Relaxed surfaces of InAg2Te3 (Imm2)

Miller indices refer to the conventional cell with roughly a = 4.5 Å, b = 13.5 Å, c = 6.3 Å. A slab's termination, or an adsorbate's site, needn't be the most stable one. Unless it was free, the lattice is the bulk crystal's, which may come from another functional.

A (100) slab (10 Ag, 5 In and 15 Te atoms), relaxed in r2SCAN+rVV10:
30
Lattice="6.5138 0 0 0 13.5045 0 0 0 23.2118" pbc="T T F"
Te 4.976 2.287 6.834
Te 4.976 11.217 6.834
Te 4.947 6.752 7.17
In 6.121 0 7.746
Ag 6.015 4.442 8.112
Ag 6.015 9.062 8.112
Ag 3.599 2.28 9.196
Ag 3.599 11.225 9.196
Te 1.882 0 9.363
In 3.276 6.752 9.351
Te 1.803 4.36 9.524
Te 1.803 9.145 9.524
In 0.175 0 11.606
Te 4.967 2.203 11.606
Ag 0.026 4.454 11.606
Te 5.005 6.752 11.606
Ag 0.026 9.051 11.606
Te 4.967 11.302 11.606
Te 1.803 4.36 13.688
Te 1.803 9.145 13.688
Te 1.882 0 13.849
In 3.276 6.752 13.861
Ag 3.599 2.28 14.016
Ag 3.599 11.225 14.016
Ag 6.015 4.442 15.1
Ag 6.015 9.062 15.1
In 6.121 0 15.466
Te 4.947 6.752 16.042
Te 4.976 2.287 16.378
Te 4.976 11.217 16.378

A (011) slab (12 Ag, 6 In and 18 Te atoms), relaxed in r2SCAN+rVV10 with the first 16 atoms held:
36
Lattice="7.8137 0 0 -2.4843 8.4543 0 0 0 30.5791" pbc="T T F"
Ag 5.428 3.891 11.645
Ag 4.186 8.118 11.645
Te 6.762 1.987 13.067
Te 5.52 6.214 13.067
Ag 1.516 2.742 13.612
Ag 0.274 6.969 13.612
Te 2.761 0.811 15.078
Te 1.519 5.039 15.078
In 5.406 1.589 15.466
In 4.164 5.816 15.466
Te 5.522 3.919 17.057
Te 4.279 8.146 17.057
Ag 1.572 0.462 17.512
Ag 0.33 4.689 17.512
Te 1.663 2.785 18.934
Te 0.421 7.012 18.934
Te 3.63 1.912 7.072
Te 2.861 4.623 7.098
Ag 6.053 1.814 8.225
Ag 4.88 5.977 8.243
Te 7.8 0.003 9.141
Te -1.104 4.245 9.236
In 2.61 0.874 9.539
In 1.539 4.932 9.618
Te 1.541 7.374 11.039
Te 2.828 3.079 11.262
Ag 4.19 3.522 19.478
Ag 2.947 7.752 19.479
Te 5.785 1.697 20.701
Te 4.538 5.922 20.702
In 0.548 2.459 21.494
In -0.699 6.686 21.491
Ag 3.846 1.125 22.332
Ag 2.598 5.37 22.338
Te 1.491 0.439 23.238
Te 0.245 4.667 23.238

A (101) slab (8 Ag, 4 In and 12 Te atoms), relaxed in r2SCAN+rVV10 with the first 12 atoms held:
24
Lattice="7.8137 0 0 -3.8564 6.7957 0 0 0 26.2748" pbc="T T F"
Te 5.153 4.25 10.849
Te 1.153 6.58 10.849
Te 1.151 1.976 10.881
In 2.508 4.307 11.716
Ag 6.343 1.972 11.776
Ag -1.415 6.49 11.776
Te 6.251 1.917 14.499
Te 2.393 4.109 14.531
Te -1.418 6.383 14.499
Ag 3.684 1.827 15.425
Ag -0.229 4.106 15.425
In 3.75 6.44 15.366
Te 0.751 1.289 6.377
Ag 6.225 1.206 7.742
Ag -2.023 6.009 7.742
Te 4.607 3.461 8.165
Te 0.737 5.715 8.165
In 1.724 2.961 8.307
Te 3.828 1.934 18.24
Te -0.207 4.284 18.24
Te 3.78 6.492 18.221
In 1.188 2.04 18.3
Ag 5.018 4.214 18.625
Ag 1.189 6.444 18.625

A (143) slab (14 Ag, 7 In and 21 Te atoms), relaxed in r2SCAN+rVV10 with the first 14 atoms held:
42
Lattice="7.8137 0 0 -1.0114 14.7008 0 0 0 25.8325" pbc="T T F"
In 3.88 0.83 11.246
Te 6.525 1.697 11.2
Te 2.754 12.759 11.775
Ag 0.132 11.872 11.884
Te 0.041 9.174 12.261
Ag 5.286 8.265 12.46
In 2.638 4.706 12.933
Te 5.283 5.573 12.887
Te 2.523 1.934 13.462
Ag 7.715 1.047 13.571
Te 6.612 13.05 13.948
Ag 4.044 12.141 14.147
In 1.396 8.582 14.62
Te 4.041 9.449 14.574
Te 2.726 13.214 7.458
Te 0.501 8.751 7.555
Te 5.663 5.09 7.908
Ag 0.876 11.337 8.072
Te 2.913 0.986 8.562
In 6.034 7.709 8.589
Ag 3.462 5.022 9.351
In 4.095 11.789 9.55
Te 6.74 12.568 9.522
Ag 0.464 0.53 9.571
Te 3.991 8.969 10.036
Ag 1.276 7.895 10.068
Ag 6.147 4.396 10.542
Te 1.169 5.182 10.63
Te 1.174 5.784 15.114
Ag 6.241 5.106 15.447
Te 6.369 2.301 15.637
Te 2.485 13.512 15.885
Ag 3.688 1.588 16.045
In 0.01 12.293 16.35
Ag 5.795 8.532 16.39
Ag 2.892 4.646 16.86
Te 0.354 9.615 17.021
Te 4.91 6.282 17.443
In 0.366 1.359 17.454
Ag 4.518 13.316 17.491
Te 2.635 2.482 18.417
Te 6.839 13.562 18.684

A (121) slab (10 Ag, 5 In and 15 Te atoms), relaxed in r2SCAN+rVV10 with the first 14 atoms held:
30
Lattice="7.8137 0 0 1.473 7.7248 0 0 0 30.234" pbc="T T F"
Te 5.238 2.819 11.539
In 5.353 5.543 12.274
Te 7.998 6.344 12.612
Ag 6.529 1.227 13.402
Te 1.283 2.131 13.621
Ag 1.374 4.723 14.46
Te 3.996 5.569 14.75
In 2.638 0.568 15.484
Te 5.283 1.369 15.822
Ag 5.286 3.977 16.613
Te 7.854 4.881 16.832
Ag 7.946 7.472 17.671
Te 1.281 0.594 17.96
In 1.396 3.318 18.695
Te 7.415 1.75 7.528
Te 5.032 5.866 8.117
Ag 7.041 7.653 8.14
In 6.561 3.712 9.249
Ag 1.829 7.685 9.433
Te 1.101 5.083 10.193
Te 4.473 7.491 10.366
Ag 2.534 3.074 11.41
Te 3.956 4.311 18.983
Ag 3.836 6.87 20.11
Ag 5.556 2.517 20.161
Te 6.63 7.595 20.152
Te 7.891 3.519 21.209
In 8.663 6.254 21.375
Ag 1.446 1.345 21.845
Te 3.105 6.624 22.815

A (121) slab (14 Ag, 7 In and 21 Te atoms), relaxed in r2SCAN+rVV10 with the first 14 atoms held:
42
Lattice="7.8137 0 0 1.473 7.7248 0 0 0 36.6551" pbc="T T F"
Te 3.996 5.569 14.75
In 2.638 0.568 15.484
Te 5.283 1.369 15.822
Ag 5.286 3.977 16.613
Te 7.854 4.881 16.832
Ag 7.946 7.472 17.671
Te 1.281 0.594 17.96
In 1.396 3.318 18.695
Te 4.041 4.118 19.033
Ag 4.044 6.726 19.823
Te 6.612 7.631 20.042
Ag 5.231 2.497 20.881
Te 7.852 3.344 21.171
In 7.967 6.068 21.905
Te 7.601 2.151 7.572
Ag 5.707 0.367 8.145
Te 5.149 6.358 8.226
In 6.661 4.146 9.211
Ag 0.426 0.37 9.533
Te 1.149 5.493 10.296
Te 3 0.101 10.595
Te 5.294 3.146 11.422
Ag 2.626 3.681 11.702
In 5.327 5.772 12.367
Te 8.032 6.474 12.765
Te 1.391 1.886 13.346
Ag 6.454 1.515 13.362
Ag 1.397 4.46 14.44
Te 2.799 6.877 22.249
Ag 1.289 1.75 23.089
Te 3.818 2.748 23.177
Ag 3.927 5.317 24.222
Te 6.626 6.084 24.422
In 5.17 1.111 24.959
Te 7.719 2.101 25.401
Ag 1.531 0.246 26.45
Ag 7.623 4.619 26.599
Te 2.597 5.332 26.645
Te 3.873 1.272 27.501
In 4.671 3.975 27.797
Ag 6.649 6.83 28.269
Te 6.88 4.406 29.293

A (110) slab (16 Ag, 8 In and 24 Te atoms), relaxed in r2SCAN+rVV10 with the first 22 atoms held:
48
Lattice="7.8137 0 0 -2.3834 11.842 0 0 0 31.1544" pbc="T T F"
Ag 2.672 2.304 12.091
Ag 5.387 8.225 12.091
Te 5.24 2.945 12.765
Te 0.141 8.866 12.765
In 6.595 0.622 13.483
In 1.497 6.543 13.483
Te 1.427 1.111 14.201
Te 4.142 7.032 14.201
Ag 5.331 4.667 14.875
Ag 0.233 10.588 14.875
Te 0.139 5.222 15.577
Te 2.854 11.143 15.577
Ag 1.43 2.873 16.279
Ag 4.145 8.794 16.279
Te 3.998 3.515 16.954
Te -1.101 9.436 16.954
In 5.353 1.191 17.672
In 0.255 7.112 17.672
Te 0.185 1.68 18.389
Te 2.9 7.601 18.389
Ag 4.089 5.237 19.064
Ag -1.009 11.158 19.064
Te 4.721 9.808 7.512
Te 6.439 2.598 8.218
Te 2.353 8.586 8.317
In 7.345 0.24 9.264
Ag -1.235 9.276 9.642
Te 2.302 0.432 9.907
Ag 4.428 2.215 9.949
Te 6.132 6.5 9.889
In 3.442 6.731 10.137
Ag 6.778 3.878 10.648
Ag 1.359 9.987 10.55
Te 1.677 4.821 11.22
Te 3.946 10.607 11.464
Te -1.131 5.871 19.725
Te 1.735 11.728 19.898
Ag -0.215 3.393 20.5
Ag 2.952 9.113 20.677
Ag 0.006 0.725 21.148
Te 2.431 4.244 21.091
In 4.317 2.322 21.22
Te 5.548 9.834 21.264
In -0.714 7.521 21.987
Ag 3.418 6.256 22.65
Te 6.417 2.967 22.962
Te 1.721 8.325 22.976
Te 5.781 5.639 23.789

A (011) slab (12 Ag, 6 In and 18 Te atoms), relaxed in r2SCAN+rVV10 with the first 18 atoms held:
36
Lattice="7.8137 0 0 -2.4843 8.4543 0 0 0 32.001" pbc="T T F"
Te 0.091 2.323 12.612
Te -1.151 6.55 12.612
Ag 2.713 3.093 13.067
Ag 1.471 7.32 13.067
Te 4.047 1.189 14.489
Te 2.804 5.416 14.489
Ag 6.614 1.944 15.034
Ag 5.372 6.171 15.034
Te 0.046 0.014 16.5
Te -1.196 4.241 16.5
In 2.691 0.791 16.888
In 1.449 5.018 16.888
Te 2.807 3.121 18.479
Te 1.564 7.348 18.479
Ag 5.428 3.891 18.934
Ag 4.186 8.118 18.934
Te 6.762 1.987 20.356
Te 5.52 6.214 20.356
Te -0.09 4.889 8.429
Te 1.289 0.055 8.465
Ag 1.418 2.708 8.838
Ag 3.47 1.048 9.677
Ag 2.279 5.217 9.657
Te 2.723 7.685 10.631
Te 4.048 3.473 10.675
In -1.091 4.289 10.948
In 0.064 0.002 10.967
Ag 1.459 2.917 20.886
Ag 0.352 6.854 20.905
Te 3.049 0.967 21.984
Te 1.357 4.984 22.613
In 4.076 5.604 22.773
In 5.644 1.564 22.917
Ag -1.401 7.853 22.914
Te 5.769 3.969 24.267
Te 4.228 7.939 24.447

A (112) slab (10 Ag, 5 In and 15 Te atoms), relaxed in r2SCAN+rVV10 with the first 10 atoms held:
30
Lattice="7.8137 0 0 -2.6142 9.6459 0 0 0 26.4557" pbc="T T F"
In 6.365 0.446 11.433
Te 2.393 7.618 11.542
Te 6.251 5.577 12.342
Ag -0.229 7.953 12.372
Te 2.438 3.42 13.224
Ag 3.684 5.844 13.234
In -0.207 3.801 14.004
Te 6.249 1.327 14.113
Ag 3.628 1.662 14.943
Te -0.32 8.932 14.913
Te 1.284 8.29 7.017
Te 5.093 6.209 7.893
Ag -1.016 8.186 8.427
Ag 3.47 0.554 8.821
Te 1.246 4.129 8.902
In 2.517 6.598 8.894
Ag -1.235 4.851 9.716
Te 5.203 2.362 9.785
Te 1.202 0.067 10.653
Ag 2.584 2.484 10.688
Te 3.727 6.998 15.684
Ag 4.98 9.436 16.033
Ag 5.166 4.938 16.572
In 1.071 7.157 16.589
Te 0.026 4.518 16.717
Ag 1.393 1.98 16.97
Te 3.926 2.76 17.591
In 5.356 0.502 18.265
Te 0.217 0.246 18.717
Te 1.047 8.174 19.157
